Relaxed surfaces of Hf3BN2 (Immm)

Miller indices refer to the conventional cell with roughly a = 3.3 Å, b = 4.6 Å, c = 9.8 Å. A slab's termination, or an adsorbate's site, needn't be the most stable one. Unless it was free, the lattice is the bulk crystal's, which may come from another functional.

A (101) slab (3 B, 9 Hf and 6 N atoms), relaxed in RPBE with the first 10 atoms held:
18
Lattice="4.6505 0 0 -2.3252 5.2288 0 0 0 23.3738" pbc="T T F"
N 2.325 2.965 6.312
Hf 0 2.951 6.392
N 0 1.106 7.33
Hf 2.325 1.158 7.451
B 0 4.183 8.241
Hf 2.325 4.246 8.259
Hf 0 2.075 9.388
N 2.325 2.105 9.398
Hf 2.325 0.015 10.445
N 2.325 5.213 10.435
Hf 2.325 3.142 11.393
B 0 3.147 11.466
Hf 0 0.993 12.598
N 2.325 1.061 12.572
N 2.325 4.127 13.48
Hf 0 4.195 13.477
Hf 2.325 2.282 14.43
B 0 2.183 14.66

A (101) slab with N added as an adsorbate (6 B, 18 Hf and 13 N atoms), relaxed in RPBE with the first 20 atoms held:
37
Lattice="2.3252 5.2288 0 -6.9757 5.2288 0 0 0 23.3738" pbc="T T F"
N -2.325 2.965 6.312
N -4.65 8.194 6.312
Hf 0 2.951 6.392
Hf -2.325 8.179 6.392
N 0 1.106 7.33
N -2.325 6.335 7.33
Hf -4.65 6.387 7.451
Hf 0 6.387 7.451
B -4.65 4.183 8.241
B 0 4.183 8.241
Hf -2.325 4.246 8.259
Hf -4.65 9.475 8.259
N -2.325 2.105 9.398
Hf 0 2.075 9.388
N -4.65 7.334 9.398
Hf -2.325 7.304 9.388
Hf -4.65 5.243 10.445
N -2.325 5.213 10.435
Hf 0 5.243 10.445
N -4.65 10.442 10.435
Hf -2.323 3.148 11.392
Hf -4.652 8.371 11.395
B 0.001 3.143 11.504
B -2.325 8.385 11.458
N -0.008 6.31 12.537
Hf 0.003 0.966 12.554
N -4.629 6.308 12.55
Hf -2.307 6.25 12.587
N -2.34 4.155 13.431
Hf -4.646 4.22 13.461
Hf 0.001 4.258 13.526
N -4.64 9.362 13.47
Hf -2.32 2.34 14.404
Hf -4.587 7.52 14.394
B 0.02 1.863 14.742
B -2.318 7.423 14.657
N -0.307 3.023 15.371

A (101) slab with N added as an adsorbate (6 B, 18 Hf and 13 N atoms), relaxed in RPBE with the first 20 atoms held:
37
Lattice="2.3252 5.2288 0 -6.9757 5.2288 0 0 0 23.3738" pbc="T T F"
N -2.325 2.965 6.312
N -4.65 8.194 6.312
Hf 0 2.951 6.392
Hf -2.325 8.179 6.392
N 0 1.106 7.33
N -2.325 6.335 7.33
Hf -4.65 6.387 7.451
Hf 0 6.387 7.451
B -4.65 4.183 8.241
B 0 4.183 8.241
Hf -2.325 4.246 8.259
Hf -4.65 9.475 8.259
N -2.325 2.105 9.398
Hf 0 2.075 9.388
N -4.65 7.334 9.398
Hf -2.325 7.304 9.388
Hf -4.65 5.243 10.445
N -2.325 5.213 10.435
Hf 0 5.243 10.445
N -4.65 10.442 10.435
Hf -2.332 3.152 11.397
Hf -4.641 8.364 11.39
B -0.003 3.135 11.48
B -2.326 8.395 11.475
Hf 0.01 0.955 12.522
N -4.626 6.32 12.499
N 0.004 6.267 12.522
Hf -2.311 6.239 12.576
Hf 0.033 4.224 13.446
N -4.717 9.352 13.409
N -2.277 4.131 13.5
Hf -4.714 4.276 13.572
Hf -2.341 2.259 14.367
Hf -4.584 7.483 14.39
B -2.3 7.408 14.63
B -0.047 1.621 14.977
N -5.942 6.011 14.997
